Relaxed crystal structures

Ti2NbRe (Fm-3m), relaxed in r2SCAN:
{"group": "Fm-3m", "cell": {"a": 6.361}, "sites": [["Ti", "8c", 0.25, 0.25, 0.25], ["Nb", "4a", 0, 0, 0], ["Re", "4b", 0.5, 0.5, 0.5]]}

Ti6PtTe (Pm-3), relaxed in r2SCAN:
{"group": "Pm-3", "cell": {"a": 5.102}, "sites": [["Ti", "6f", 0.2394, 0, 0.5], ["Pt", "1a", 0, 0, 0], ["Te", "1b", 0.5, 0.5, 0.5]]}

TiMo (P4/nmm), relaxed in r2SCAN:
{"group": "P4/nmm", "origin": 2, "cell": {"a": 3.151, "c": 6.546}, "sites": [["Ti", "2c", 0.25, 0.25, 0.1416], ["Mo", "2c", 0.25, 0.25, 0.615]]}

TiMoReAl (F-43m), relaxed in PBE:
{"group": "F-43m", "cell": {"a": 6.234}, "sites": [["Ti", "4a", 0, 0, 0], ["Al", "4b", 0.5, 0.5, 0.5], ["Mo", "4c", 0.25, 0.25, 0.25], ["Re", "4d", 0.75, 0.75, 0.75]]}

HfTiMo2 (Fm-3m), relaxed in r2SCAN:
{"group": "Fm-3m", "cell": {"a": 6.465}, "sites": [["Mo", "8c", 0.25, 0.25, 0.25], ["Ti", "4a", 0, 0, 0], ["Hf", "4b", 0.5, 0.5, 0.5]]}

Ti2NbMo2 (I4/mmm), relaxed in r2SCAN:
{"group": "I4/mmm", "cell": {"a": 3.127, "c": 16.841}, "sites": [["Nb", "2a", 0, 0, 0], ["Ti", "4e", 0, 0, 0.3909], ["Mo", "4e", 0, 0, 0.2054]]}

Ti2Re (P-3m1), relaxed in PBE:
{"group": "P-3m1", "cell": {"a": 4.393, "c": 2.828}, "sites": [["Re", "1a", 0, 0, 0], ["Ti", "2d", "1/3", "2/3", 0.2973]]}
